Relaxed surfaces of AlRuNi4Te2 (I4/mmm)

Miller indices refer to the conventional cell with roughly a = 3.8 Å, c = 19.8 Å. A slab's termination, or an adsorbate's site, needn't be the most stable one. Unless it was free, the lattice is the bulk crystal's, which may come from another functional.

A (001) slab (2 Al, 8 Ni, 2 Ru and 4 Te atoms), relaxed in r2SCAN:
16
Lattice="3.6623 0 0 0 3.6623 0 0 0 31.8626" pbc="T T F"
Te 0 0 7.203
Ni 1.831 0 8.917
Ni 0 1.831 8.917
Ru 0 0 10.727
Al 1.831 1.831 10.731
Ni 1.831 0 12.539
Ni 0 1.831 12.539
Te 0 0 14.249
Te 1.831 1.831 17.614
Ni 1.831 0 19.324
Ni 0 1.831 19.324
Al 0 0 21.131
Ru 1.831 1.831 21.136
Ni 1.831 0 22.945
Ni 0 1.831 22.945
Te 1.831 1.831 24.66

A (001) slab with H added as an adsorbate (8 Al, 1 H, 32 Ni, 8 Ru and 16 Te atoms, net moment 0.5 μB), relaxed in r2SCAN with the first 32 atoms held:
65
Lattice="7.3247 0 0 0 7.3247 0 0 0 31.8626" pbc="T T F"
Te 0 0 5.952
Te 3.662 0 5.952
Te 0 3.662 5.952
Te 3.662 3.662 5.952
Ni 1.831 0 7.667
Ni 5.494 0 7.667
Ni 0 1.831 7.667
Ni 3.662 1.831 7.667
Ni 1.831 3.662 7.667
Ni 5.494 3.662 7.667
Ni 0 5.494 7.667
Ni 3.662 5.494 7.667
Ru 0 0 9.476
Ru 3.662 0 9.476
Al 1.831 1.831 9.48
Al 5.494 1.831 9.48
Ru 0 3.662 9.476
Ru 3.662 3.662 9.476
Al 1.831 5.494 9.48
Al 5.494 5.494 9.48
Ni 1.831 0 11.288
Ni 5.494 0 11.288
Ni 0 1.831 11.288
Ni 3.662 1.831 11.288
Ni 1.831 3.662 11.288
Ni 5.494 3.662 11.288
Ni 0 5.494 11.288
Ni 3.662 5.494 11.288
Te 0 0 12.998
Te 3.662 0 12.998
Te 0 3.662 12.998
Te 3.662 3.662 12.998
Te 1.837 1.825 16.374
Te 5.488 1.825 16.374
Te 1.837 5.499 16.374
Te 5.488 5.499 16.374
Ni 1.832 0 18.096
Ni 5.492 0 18.096
Ni 0 1.818 18.078
Ni 3.662 1.83 18.096
Ni 1.845 3.662 18.078
Ni 5.48 3.662 18.078
Ni 0 5.507 18.078
Ni 3.662 5.495 18.096
Al 0 3.662 19.812
Al 0 0 19.912
Al 3.662 0 19.909
Ru 1.829 1.833 19.899
Ru 5.496 1.833 19.899
Al 3.662 3.662 19.912
Ru 1.829 5.491 19.899
Ru 5.496 5.491 19.899
Ni 1.816 0 21.722
Ni 5.509 0 21.722
Ni 3.662 1.847 21.722
Ni 3.662 5.478 21.722
Ni 0 1.865 21.763
Ni 1.797 3.662 21.763
Ni 5.527 3.662 21.763
Ni 0 5.46 21.763
H 0 3.662 21.93
Te 1.862 1.801 23.463
Te 5.463 1.801 23.463
Te 1.862 5.524 23.463
Te 5.463 5.524 23.463

A (001) slab with O2H added as an adsorbate (8 Al, 1 H, 32 Ni, 2 O, 8 Ru and 16 Te atoms, net moment 0.4 μB), relaxed in r2SCAN with the first 32 atoms held:
67
Lattice="7.3247 0 0 0 7.3247 0 0 0 31.8626" pbc="T T F"
Te 0 0 5.952
Te 3.662 0 5.952
Te 0 3.662 5.952
Te 3.662 3.662 5.952
Ni 1.831 0 7.667
Ni 5.494 0 7.667
Ni 0 1.831 7.667
Ni 3.662 1.831 7.667
Ni 1.831 3.662 7.667
Ni 5.494 3.662 7.667
Ni 0 5.494 7.667
Ni 3.662 5.494 7.667
Ru 0 0 9.476
Ru 3.662 0 9.476
Al 1.831 1.831 9.48
Al 5.494 1.831 9.48
Ru 0 3.662 9.476
Ru 3.662 3.662 9.476
Al 1.831 5.494 9.48
Al 5.494 5.494 9.48
Ni 1.831 0 11.288
Ni 5.494 0 11.288
Ni 0 1.831 11.288
Ni 3.662 1.831 11.288
Ni 1.831 3.662 11.288
Ni 5.494 3.662 11.288
Ni 0 5.494 11.288
Ni 3.662 5.494 11.288
Te 0 0 12.998
Te 3.662 0 12.998
Te 0 3.662 12.998
Te 3.662 3.662 12.998
Te 5.492 1.833 16.341
Te 1.836 5.49 16.341
Te 1.836 1.828 16.374
Te 5.5 5.494 16.364
Ni 5.498 0.009 18.063
Ni 3.677 1.83 18.073
Ni 7.314 1.828 18.063
Ni 1.835 3.672 18.07
Ni 5.496 3.655 18.066
Ni 0.014 5.492 18.066
Ni 3.658 5.491 18.063
Ni 1.832 7.309 18.068
Ru 1.821 1.825 19.847
Ru 5.5 5.5 19.848
Al 0.011 0.002 19.893
Al 3.663 0 19.871
Ru 5.518 1.826 19.894
Al 0.004 3.661 19.88
Al 3.665 3.658 19.864
Ru 1.836 5.5 19.899
Ni 3.639 1.828 21.635
Ni 1.84 0.018 21.713
Ni 0.023 1.828 21.728
Ni 1.834 3.631 21.666
Ni 5.488 3.676 21.67
Ni 3.679 5.483 21.677
Ni 7.318 5.491 21.682
Ni 5.493 7.315 21.685
Te 5.45 1.845 23.369
Te 1.842 5.46 23.371
Te 5.504 5.499 23.409
Te 1.798 1.781 23.488
O 0.388 0.592 24.839
O 0.994 0.329 26.1
H 0.676 1.069 26.635

A (001) slab with O2H added as an adsorbate (8 Al, 1 H, 32 Ni, 2 O, 8 Ru and 16 Te atoms, net moment 0.7 μB), relaxed in r2SCAN with the first 32 atoms held:
67
Lattice="7.3247 0 0 0 7.3247 0 0 0 31.8626" pbc="T T F"
Te 0 0 5.952
Te 3.662 0 5.952
Te 0 3.662 5.952
Te 3.662 3.662 5.952
Ni 1.831 0 7.667
Ni 5.494 0 7.667
Ni 0 1.831 7.667
Ni 3.662 1.831 7.667
Ni 1.831 3.662 7.667
Ni 5.494 3.662 7.667
Ni 0 5.494 7.667
Ni 3.662 5.494 7.667
Ru 0 0 9.476
Ru 3.662 0 9.476
Al 1.831 1.831 9.48
Al 5.494 1.831 9.48
Ru 0 3.662 9.476
Ru 3.662 3.662 9.476
Al 1.831 5.494 9.48
Al 5.494 5.494 9.48
Ni 1.831 0 11.288
Ni 5.494 0 11.288
Ni 0 1.831 11.288
Ni 3.662 1.831 11.288
Ni 1.831 3.662 11.288
Ni 5.494 3.662 11.288
Ni 0 5.494 11.288
Ni 3.662 5.494 11.288
Te 0 0 12.998
Te 3.662 0 12.998
Te 0 3.662 12.998
Te 3.662 3.662 12.998
Te 1.833 1.83 16.356
Te 5.498 1.83 16.365
Te 1.836 5.492 16.365
Te 5.498 5.49 16.354
Ni 1.836 0.002 18.069
Ni 0.009 1.83 18.072
Ni 3.662 1.828 18.069
Ni 1.834 3.654 18.069
Ni 5.497 3.666 18.073
Ni 3.673 5.492 18.072
Ni 7.323 5.492 18.071
Ni 5.497 7.317 18.071
Al 0.014 0.016 19.877
Al 3.656 0.008 19.869
Ru 1.838 1.831 19.906
Ru 5.504 1.831 19.863
Al 0.021 3.642 19.891
Al 3.652 3.652 19.878
Ru 1.831 5.479 19.858
Ru 5.504 5.489 19.888
Ni 5.493 0.007 21.676
Ni 3.687 1.841 21.669
Ni 7.313 1.838 21.723
Ni 1.832 3.677 21.723
Ni 5.494 3.658 21.683
Ni 0.008 5.494 21.685
Ni 3.658 5.499 21.673
Ni 1.827 7.296 21.653
Te 5.484 1.823 23.408
Te 1.811 1.852 23.387
Te 1.842 5.509 23.407
Te 5.492 5.496 23.385
O 1.307 2.654 25.42
O 0.25 3.587 25.503
H 6.839 3.036 25.812
